Relaxed structures: amorphous Si84Al10Mg6 oxide

A learned potential made each cell by melting and quenching, and DFT then relaxed it at 0 K.

A cell of the glass, with its volume free (Al4Mg2O66Si29), relaxed in r2SCAN+rVV10:
101
Lattice="11.5432 0 0 0 11.5432 0 0 0 11.5432" pbc="T T T"
O 2.682 4.111 0.048
Si 9.624 8.3 0.026
O 7.018 2.516 0.129
O 6.417 7.144 0.12
Si 1.126 7.712 0.228
O 2.861 11.533 0.395
O 0.168 3.726 0.627
O 6.954 9.841 0.839
Si 10.14 3.683 0.947
Si 5.187 6.586 1.044
Si 9.961 0.761 1.25
Si 1.668 3.629 1.21
O 9.352 8.919 1.492
O 5.486 5.076 1.577
O 1.989 2.107 1.668
O 9.793 2.293 1.692
O 8.645 11.502 1.696
Si 2.744 0.668 1.848
O 1.142 7.248 1.786
O 9.665 4.89 1.909
Si 8.175 9.978 1.947
O 11.167 0.106 2.088
O 4.813 7.549 2.275
O 1.755 4.691 2.436
O 4.137 0.9 2.628
O 1.978 11.102 2.767
Si 1.404 6.173 2.98
O 8.051 6.748 2.959
O 7.405 4.149 3.083
Si 5.82 4.501 3.075
Si 8.587 5.239 3.082
O 5.005 3.158 3.384
Si 0.481 11.188 3.354
O 7.855 9.623 3.45
Al 4.364 6.918 3.835
Si 4.255 1.885 3.932
O 2.62 6.679 3.905
O 11.474 9.766 3.907
O 0.145 6.116 3.993
Al 8.103 8.044 4.1
O 5.396 5.592 4.156
O 2.745 2.175 4.506
O 9.331 5.167 4.537
O 0.534 0.678 4.597
O 9.862 7.824 4.804
Si 10.46 6.181 5.032
O 5.038 1.16 5.172
Si 11.016 9.022 5.248
Si 1.805 1.23 5.447
O 4.286 7.773 5.424
O 6.956 8.029 5.391
O 5.188 10.148 5.619
Mg 2.458 6.899 5.899
Si 5.58 8.605 5.904
O 2.802 11.52 5.883
O 0.668 8.198 5.978
Si 4.434 11.503 6.074
O 10.28 9.998 6.306
O 2.935 5.133 6.549
O 10.752 6.049 6.58
O 1.166 1.954 6.719
Al 0.059 7.281 7.469
O 5.719 8.541 7.588
O 4.673 0.006 7.694
O 8.266 9.399 7.832
Si 9.886 9.72 7.883
Si 2.28 5.191 7.983
O 1.59 6.706 7.966
Si 1.241 2.403 8.283
O 1.179 4.018 8.353
O 10.664 8.406 8.371
Si 7.101 8.56 8.52
Mg 4.718 9.822 8.719
O 10.203 11.033 8.765
O 2.619 1.855 8.885
Al 3.868 0.767 9.12
O 0.017 1.713 9.119
O 7.42 7.14 9.147
O 3.289 5.239 9.281
O 7.527 2.524 9.358
O 6.385 9.479 9.734
O 3.295 10.627 9.655
Si 11.08 0.345 9.837
O 5.166 1.22 10.12
O 0.8 10.981 10.306
Si 6.692 1.517 10.39
O 7.512 0.127 10.482
O 7.201 4.959 10.464
Si 7.852 3.511 10.639
O 8.823 9.361 10.582
Si 7.503 6.509 10.661
Si 2.88 5.522 10.807
O 1.51 6.418 10.884
Si 7.412 10.138 10.869
Si 2.216 10.492 10.883
O 9.388 3.726 11.058
O 10.251 0.659 11.198
O 8.974 6.849 11.253
O 11.199 8.221 11.345
O 3.968 6.46 11.529
O 2.111 8.985 11.466

A cell of the glass, with its volume free (Al4Mg2O66Si29), relaxed in r2SCAN+rVV10:
101
Lattice="11.4269 0 0 0 11.4269 0 0 0 11.4269" pbc="T T T"
O 2.228 4.048 0.246
O 0.751 7.441 0.231
Si 2.51 0.763 0.475
O 10.664 5.417 0.464
O 7.555 7.215 0.544
O 11.304 2.99 0.563
O 4.863 3.521 0.594
O 5.139 6.292 0.77
O 6.243 11.326 0.793
O 7.179 2.336 1.205
Si 1.271 3.282 1.325
Si 11.195 6.708 1.269
Mg 6.405 4.217 1.411
O 3.52 11.363 1.407
O 1.904 1.814 1.51
O 9.057 10.134 1.453
O 9.814 7.411 1.705
Si 6.576 0.999 1.943
Si 8.343 6.776 1.906
O 8.056 5.133 2.111
Si 4.665 6.334 2.347
O 3.132 5.93 2.412
O 0.581 6.478 2.627
O 1.305 4.039 2.734
O 5.237 1.321 2.791
O 4.976 7.849 2.783
Si 4.01 0.241 2.947
O 7.799 0.544 2.886
Si 8.404 10.456 2.908
O 5.632 5.246 3.095
Si 1.767 5.549 3.231
O 7.064 9.577 3.173
O 7.751 7.178 3.36
O 4.592 10.298 3.512
Si 5.608 9.051 3.642
Al 7.273 5.548 3.761
O 2.862 0.768 3.939
O 9.633 10.38 3.925
O 0.252 0.636 4.574
O 1.986 5.727 4.774
Si 1.768 0.881 5.127
Si 10.515 11.031 5.116
O 7.666 4.846 5.239
O 5.435 8.552 5.181
O 1.965 2.373 5.779
O 11.303 9.776 5.821
O 9.546 0.288 6.187
O 7.494 9.689 6.226
Mg 2.405 6.695 6.292
O 2.016 11.163 6.271
Si 6.002 9.255 6.521
Si 1.202 9.82 6.747
Si 7.638 4.619 6.824
O 1.994 8.462 6.807
O 5.154 10.576 7.008
Si 1.595 3.196 7.118
Al 8.498 10.73 7.14
O 7.018 3.203 7.238
O 0.017 3.413 7.187
O 2.311 4.684 7.379
O 9.152 4.727 7.479
O 6.687 5.779 7.478
O 5.822 8.236 7.758
O 7.245 0.419 7.917
O 4.095 6.311 8.008
Si 5.636 0.084 8.227
Si 10.165 3.648 8.164
O 9.38 9.666 8.18
O 4.808 1.506 8.316
Si 5.694 6.732 8.267
Al 7.674 2.109 8.373
O 2.178 2.334 8.376
O 0.59 10.177 8.371
O 9.394 2.277 8.473
Si 3.005 5.326 8.738
O 3.023 11.267 8.869
Si 3.321 1.379 8.963
Si 10.64 9.411 9.067
O 11.228 7.904 9.275
O 1.863 6.154 9.511
O 3.783 4.236 9.63
O 10.81 4.207 9.568
Al 1.889 10.315 9.69
O 5.532 10.826 9.685
O 6.014 6.699 9.847
O 7.085 2.094 10.014
O 2.267 8.687 9.996
Si 1.183 7.524 10.105
O 10.44 10.105 10.541
O 7.841 10.067 10.584
O 3.315 1.814 10.666
Si 6.289 10.272 10.983
Si 3.639 3.527 11.087
Si 10.423 4.044 11.129
O 1.524 11.305 11.063
Si 8.093 2.158 11.237
O 8.887 3.561 11.221
Si 6.076 7.31 11.334
O 9.059 0.86 11.377
O 5.609 8.859 11.389
Si 9.145 10.655 11.357

A cell of the glass, with its volume free (Al2Mg2O65Si30), relaxed in r2SCAN+rVV10:
99
Lattice="11.3375 0 0 0 11.3375 0 0 0 11.3375" pbc="T T T"
O 8.423 0.195 0.046
Si 7.49 1.514 0.059
O 10.649 2.604 0.097
Si 4.364 1.392 0.285
Si 3.118 5.103 0.349
O 5.555 7.629 0.293
O 5.952 1.102 0.365
Si 5.717 9.197 0.548
O 4.69 5.289 0.596
O 9.794 9.445 0.705
O 3.474 0.179 0.876
O 7.227 9.449 1.023
O 9.568 4.655 1.071
Si 10.587 8.115 1.136
Si 8.541 10.356 1.126
O 8.13 2.473 1.224
O 4.103 2.647 1.274
Si 9.653 3.046 1.266
O 7.194 5.892 1.29
Si 5.655 6.376 1.265
O 2.425 4.54 1.708
Si 8.689 5.759 1.847
O 4.815 9.578 1.827
O 9.537 7.134 1.904
O 0.452 8.634 2.092
O 1.749 2.1 2.328
Si 2.967 3.139 2.307
Si 3.812 10.752 2.257
O 0.212 11.303 2.354
O 10.411 2.451 2.568
O 8.621 11.018 2.614
O 5.043 6.793 2.7
Si 0.36 1.505 2.868
O 2.501 10.129 2.936
Si 0.893 9.936 2.968
O 4.612 0.494 3.196
O 8.538 5.102 3.316
O 3.622 3.363 3.755
Si 8.481 11.181 4.21
Si 5.438 6.726 4.262
O 6.944 7.412 4.339
O 0.477 1.457 4.473
O 5.618 5.058 4.455
O 0.473 9.725 4.5
O 6.925 0.052 4.598
Si 5.342 0.463 4.648
O 10.831 4.711 4.697
Si 9.288 5.209 4.707
O 9.167 1.257 4.824
Si 4.8 3.68 4.793
O 9.253 9.947 4.896
O 5.657 2.207 4.977
O 4.58 7.658 5.236
O 9.259 6.769 5.251
O 4.511 10.734 5.503
Si 10.674 1.36 5.613
Si 7.846 7.469 5.646
Si 10.72 9.837 5.711
Mg 7.688 2.453 5.754
O 8.463 4.327 5.799
O 4.2 4.04 6.21
Si 11.317 4.245 6.196
O 1.567 4.416 6.278
Al 4.182 9.102 6.252
O 10.83 2.718 6.449
O 10.87 11.325 6.408
O 10.826 8.688 6.745
O 7.856 8.679 6.752
O 7.248 6.412 6.866
O 2.709 8.37 7.019
Si 2.945 4.376 7.125
O 10.547 5.242 7.24
O 8.136 1.819 7.436
Al 8.691 5.27 7.444
O 5.11 9.424 7.698
O 3.142 5.797 7.84
Mg 10.87 7.175 7.771
Si 7.654 7.624 8.025
O 2.942 3.091 8.08
Si 2.762 7.333 8.228
O 7.872 4.262 8.524
O 9.028 6.896 8.463
Si 8.387 2.746 8.692
O 10.006 2.927 9.007
O 1.212 7.085 8.951
Si 5.163 8.78 9.141
O 6.598 7.933 9.157
O 3.853 7.807 9.343
Si 2.727 2.771 9.624
O 1.171 2.387 9.773
O 7.587 2.212 9.992
O 3.787 1.669 10.138
Si 11.165 3.246 10.05
O 0.226 4.866 10.14
O 2.994 4.124 10.434
Si 0.847 6.351 10.424
O 5.295 9.799 10.428
O 11.125 7.323 11.161
O 2.214 6.384 11.281

A cell of the glass, with its volume free (Al4Mg2O66Si29), relaxed in r2SCAN+rVV10:
101
Lattice="11.2077 0 0 0 11.2077 0 0 0 11.2077" pbc="T T T"
O 9.724 6.389 0.111
O 0.542 8.114 0.144
O 7.392 5.059 0.202
Si 10.954 2.969 0.29
O 10.795 1.356 0.449
O 2.956 9.465 0.536
Mg 7.1 1.332 0.63
O 3.716 2.919 0.693
O 9.656 3.8 0.838
O 2.327 0.81 0.881
Si 8.843 5.21 0.858
Si 10.422 7.53 1.033
O 1.105 3.263 1.101
Si 4.426 6.723 1.141
O 2.815 7.041 1.127
Si 1.95 8.395 1.134
O 8.66 11.157 1.127
O 9.352 8.675 1.411
Si 2.401 2.339 1.45
O 5.286 7.885 1.841
O 4.595 5.396 1.979
Si 8.598 9.896 2.179
O 6.325 1.717 2.295
O 8.59 5.737 2.376
O 10.884 6.792 2.427
O 1.179 9.025 2.369
O 7.037 9.647 2.453
O 2.441 2.47 3.049
Si 5.702 8.905 2.982
O 4.42 9.862 3.17
Si 9.638 6.37 3.44
Al 5.125 4.988 3.535
O 9.331 10.209 3.589
Si 5.658 2.098 3.697
O 4.733 3.396 3.766
Al 1.474 9.048 4.042
O 6.57 5.686 4.212
O 9.236 7.726 4.246
O 4.602 0.969 4.253
O 0.264 2.888 4.369
Si 1.88 3.227 4.364
O 2.19 7.545 4.399
O 5.997 8.229 4.433
Si 3.93 10.757 4.434
O 2.092 4.853 4.539
O 9.901 5.28 4.578
O 2.313 10.53 4.57
Si 9.687 9.189 4.818
O 6.782 2.453 4.854
O 4.292 6.13 4.956
Si 5.869 6.779 5.138
O 0.084 9.379 5.121
Si 2.631 6.252 5.199
O 9.193 1.652 5.309
Si 10.554 2.439 5.636
O 2.53 2.534 5.671
O 6.927 0.125 5.802
O 4.479 10.122 5.816
Si 7.65 1.602 5.895
Si 9.892 5.268 6.203
O 8.945 9.479 6.198
Mg 1.181 10.727 6.262
O 0.298 1.39 6.481
O 10.349 3.759 6.574
O 10.862 6.485 6.65
O 6.257 6.786 6.679
Si 5.74 10.622 6.662
O 2.235 6.518 6.772
O 8.472 5.499 6.913
Si 1.852 1.914 7.014
O 6.428 9.307 7.269
O 2.399 0.494 7.418
O 7.702 2.02 7.451
Si 8.029 9.354 7.546
Si 7.491 6.508 7.695
Si 0.875 6.801 7.677
O 5.252 0.414 7.828
O 1.621 3.182 7.969
O 8.306 7.853 8.124
O 0.683 8.262 8.384
O 8.275 10.623 8.467
O 0.807 5.648 8.803
Al 7.741 1.026 8.87
O 6.877 5.848 9.009
Si 1.27 4.158 9.191
Si 4.851 0.904 9.3
O 3.922 2.225 9.287
Al 0.384 9.287 9.8
O 1.536 10.548 9.94
O 6.308 1.181 9.985
O 0.042 3.461 9.987
O 2.641 4.372 10.033
O 5.347 4.088 10.212
O 8.732 1.36 10.277
O 4.121 11.069 10.264
Si 3.901 3.428 10.377
Si 6.19 5.438 10.388
O 10.2 10.184 10.363
O 5.135 6.565 10.888
Si 2.694 10.87 10.984
Si 9.703 0.323 11.053

A cell of the glass, with its volume free (Al4Mg2O66Si29), relaxed in r2SCAN+rVV10:
101
Lattice="11.3233 0 0 0 11.3233 0 0 0 11.3233" pbc="T T T"
Si 2.896 1.211 0.026
O 4.509 1.199 0.18
Si 8.354 2.506 0.183
Si 4.672 6.161 0.178
O 1.088 9.845 0.606
O 8.162 4.088 0.829
O 1.724 4.953 0.829
O 6.037 5.836 0.978
O 5.717 3.32 1.055
O 3.528 6.871 1.085
Al 9.959 4.86 1.219
O 8.826 1.529 1.342
O 2.344 0.624 1.428
O 10.725 3.324 1.539
Si 6.716 4.497 1.611
Si 1.102 10.964 1.762
O 11.15 0.61 1.916
Si 2.439 5.955 1.89
Si 10.219 1.914 2.115
O 10.053 5.993 2.535
O 1.261 6.786 2.565
O 3.359 5.164 2.997
O 7.201 4.629 3.108
O 1.217 10.108 3.142
O 4.187 10.241 3.425
Si 11.241 6.531 3.458
O 9.795 2.121 3.638
O 3.578 7.56 3.823
O 6.707 9.568 4.039
Si 4.021 6.034 4.232
O 11.131 8.011 4.181
O 8.058 7.259 4.313
Si 3.518 9.05 4.34
Al 7.21 5.74 4.484
O 5.552 6.156 4.458
Si 0.689 9.333 4.462
Si 5.45 10.432 4.518
O 0.229 5.406 4.58
O 4.875 2.944 4.946
Si 7.65 8.622 4.997
O 5.87 0.539 5.061
Si 9.282 2.27 5.138
O 7.659 2.519 5.21
O 1.682 3.189 5.173
O 2.135 9.047 5.215
O 8.922 9.544 5.356
O 0.004 10.325 5.511
Si 6.11 2.091 5.553
Al 3.35 3.525 5.586
Si 0.452 4.152 5.566
O 3.363 5.354 5.561
O 4.56 9.465 5.594
O 9.483 0.806 5.777
O 10.322 3.383 5.787
Si 9.845 10.614 6.05
O 7.588 5.218 6.114
O 6.844 8.488 6.399
O 1.023 4.938 6.963
Mg 3.305 9.219 7.095
O 5.94 2.168 7.187
O 3.569 3.453 7.389
Mg 3.066 5.483 7.516
Si 7.174 5.307 7.642
O 2.56 10.862 7.58
O 9.804 10.497 7.702
O 5.647 4.748 7.915
Si 5.054 3.229 8.041
Si 6.691 8.348 7.993
O 3.135 7.332 8.145
O 9.183 1.796 8.151
O 7.108 6.796 8.295
O 5.112 8.79 8.354
O 0.347 0.871 8.518
O 8.152 4.312 8.523
Si 0.437 4.999 8.48
O 10.783 3.772 8.561
Si 10.095 0.552 8.673
O 11.08 6.42 8.738
O 7.563 9.359 8.837
Si 1.602 11.159 8.786
Si 9.307 3.253 8.855
Si 4.05 7.985 9.328
O 0.877 9.758 9.31
O 1.787 4.789 9.412
Al 9.141 9.615 9.398
O 5.021 2.829 9.598
O 9.583 11.187 10.026
O 2.414 0.356 10.095
O 9.759 8.22 10.131
O 5.021 7.095 10.247
Si 10.752 6.988 10.255
O 3.112 8.882 10.303
O 9.449 2.866 10.414
Si 1.499 9.006 10.612
O 7.061 1.883 10.793
O 3.95 4.848 10.85
O 0.886 7.524 10.792
Si 2.422 4.294 10.855
O 2.375 2.715 11.042
Si 5.538 2.344 11.061
O 10.26 5.721 11.09

A cell of the glass, with its volume free (Al4Mg2O66Si29), relaxed in r2SCAN+rVV10:
101
Lattice="11.2991 0 0 0 11.2991 0 0 0 11.2991" pbc="T T T"
O 3.587 1.574 0.123
Si 1.093 7.673 0.101
O 0.901 9.285 0.256
O 2.763 7.492 0.59
O 9.438 10.866 0.627
O 7.064 0.653 0.661
O 1.425 0.409 0.935
Si 0.126 3.44 0.94
O 11.156 7.205 1.043
O 7.261 7.478 1.044
Si 7.347 5.874 1.229
Si 2.469 1.58 1.308
O 1.622 2.933 1.298
O 8.936 5.576 1.3
Si 6.482 8.863 1.27
O 10.078 2.664 1.415
Si 1.311 10.212 1.499
Si 8.175 11.251 1.627
O 0.108 4.831 1.756
Si 10.371 6.054 1.848
Si 3.42 8.214 1.941
O 5.018 8.454 1.854
O 2.767 9.7 2.013
O 7.424 9.878 2.162
O 6.413 5.366 2.429
O 8.617 0.984 2.781
O 3.123 1.338 2.764
O 0.34 10.239 2.801
Si 9.729 2.186 2.935
O 2.868 7.28 3.106
O 11.163 1.547 3.349
O 10.093 6.542 3.364
Si 0.177 0.097 3.947
O 9.364 3.345 3.965
Si 5.997 5.26 3.999
Si 3.057 0.861 4.313
O 4.802 4.228 4.309
O 5.491 6.77 4.47
O 3.957 10.808 4.505
O 1.575 0.315 4.735
Al 2.307 7.1 4.699
O 7.325 5.042 4.835
Si 10.416 7.143 4.806
O 10.179 11.011 4.796
O 0.679 7.311 5.072
O 9.62 8.486 5.135
O 3.666 1.993 5.285
Al 8.788 4.336 5.255
Al 3.56 3.9 5.541
O 3.515 8.269 5.51
O 3.27 5.883 5.61
Si 4.138 9.804 5.73
Si 4.577 6.914 5.768
Si 9.599 9.949 5.844
O 9.836 5.967 5.876
O 5.684 9.45 5.897
O 1.871 3.682 6.137
O 8.124 10.241 6.332
O 8.639 3.628 6.809
Mg 4.808 1.699 6.867
Si 6.655 10.257 6.987
O 6.101 0.429 7.116
O 4.488 3.697 7.122
O 10.613 10.125 7.082
O 3.405 10.374 7.076
O 5.242 6.93 7.182
Si 1.188 3.973 7.546
O 0.41 5.38 7.541
Si 10.349 6.183 7.511
O 10.563 7.718 7.861
O 0.193 2.812 8.136
Si 8.416 4.172 8.286
Si 11.043 9.194 8.314
O 6.529 9.294 8.298
O 1.341 9.33 8.412
O 9.203 5.6 8.455
Si 2.86 9.791 8.514
Si 3.837 3.621 8.603
Al 5.45 7.983 8.551
O 2.369 4.258 8.674
O 6.89 4.559 8.68
O 3.788 1.98 8.769
O 3.771 8.51 8.934
O 9.062 3.104 9.316
Si 10.588 2.575 9.479
O 2.992 10.958 9.63
O 10.286 9.687 9.653
O 8.08 11.137 9.714
O 4.626 4.289 9.845
O 5.385 6.699 9.78
O 5.479 0.49 9.905
O 10.501 1.003 9.876
Si 5.999 5.182 9.872
Si 3.942 0.904 10.004
Mg 3.22 6.866 9.976
O 1.269 6.985 9.997
Si 9.604 11.013 10.295
O 0.019 3.464 10.628
Si 6.726 11.095 10.609
O 6.288 9.597 11.119
O 6.814 5.066 11.235
